Relaxed surfaces of Cs2NaPd3IrTe6 (R-3m)

Miller indices refer to the conventional cell with roughly a = 7.9 Å, c = 21.5 Å. A slab's termination, or an adsorbate's site, needn't be the most stable one. Unless it was free, the lattice is the bulk crystal's, which may come from another functional.

A (0001) slab (8 Cs, 4 Ir, 4 Na, 12 Pd and 24 Te atoms), relaxed in r2SCAN+rVV10:
52
Lattice="7.9882 0 0 0 13.836 0 0 0 30.5992" pbc="T T F"
Na 0 13.825 8.574
Cs 0 4.767 9.21
Cs 3.994 11.362 9.233
Te 2.015 1.176 10.384
Te 5.973 1.176 10.384
Te 3.994 4.653 10.431
Te 2.018 8.046 10.449
Te 5.971 8.046 10.449
Te 0 11.491 10.399
Pd 0 2.289 11.696
Ir 3.994 2.327 11.745
Pd 1.98 12.697 11.691
Pd 6.008 12.697 11.691
Pd 2.013 5.767 11.776
Pd 5.975 5.767 11.776
Ir 0 9.2 11.777
Pd 3.994 9.198 11.779
Te 1.955 3.453 13.045
Te 6.034 3.453 13.045
Te 3.994 13.785 13.016
Te 0 6.882 13.076
Te 2.025 10.423 13.052
Te 5.963 10.423 13.052
Cs 0 0.004 14.437
Cs 3.994 6.912 14.458
Na 0 4.612 15.312
Na 3.994 11.53 15.287
Cs 0 9.23 16.141
Cs 3.994 2.302 16.162
Te 1.969 5.719 17.548
Te 6.019 5.719 17.548
Te 3.994 9.26 17.524
Te 0 2.357 17.583
Te 2.04 12.689 17.554
Te 5.949 12.689 17.554
Pd 0 6.944 18.82
Ir 3.994 6.942 18.822
Pd 1.981 10.375 18.823
Pd 6.007 10.375 18.823
Pd 3.994 0.017 18.903
Pd 2.014 3.445 18.908
Pd 5.974 3.445 18.908
Ir 0 13.815 18.854
Te 1.977 8.096 20.15
Te 6.012 8.096 20.15
Te 1.979 1.13 20.216
Te 6.009 1.13 20.216
Te 3.994 4.651 20.2
Te 0 11.489 20.168
Cs 0 4.78 21.366
Cs 3.994 11.375 21.389
Na 3.994 2.317 22.025

A (0001) slab (4 Cs, 2 Ir, 2 Na, 6 Pd and 12 Te atoms), relaxed in r2SCAN+rVV10 with the first 6 atoms held:
26
Lattice="7.9882 0 0 -3.9941 6.918 0 0 0 29.7378" pbc="T T F"
Te -1.968 3.476 13.052
Te 1.968 3.476 13.052
Te 0 6.885 13.052
Cs 0 0 14.438
Na 0 4.612 15.3
Cs 3.994 2.306 16.161
Na 0 0 8.589
Cs 0 4.612 9.31
Te 2.011 1.161 10.403
Te 5.977 1.161 10.403
Te 3.994 4.596 10.403
Pd 0 2.285 11.726
Ir 3.994 2.306 11.748
Pd -2.016 5.776 11.726
Pd 2.016 5.776 11.726
Te 0 2.347 17.444
Te -1.961 5.744 17.444
Te 1.961 5.744 17.444
Ir 0 0 18.699
Pd 3.994 0.02 18.746
Pd 2.014 3.449 18.746
Pd 5.974 3.449 18.746
Te 2.008 1.159 20.065
Te 5.981 1.159 20.065
Te 3.994 4.6 20.065
Cs 0 4.612 21.355
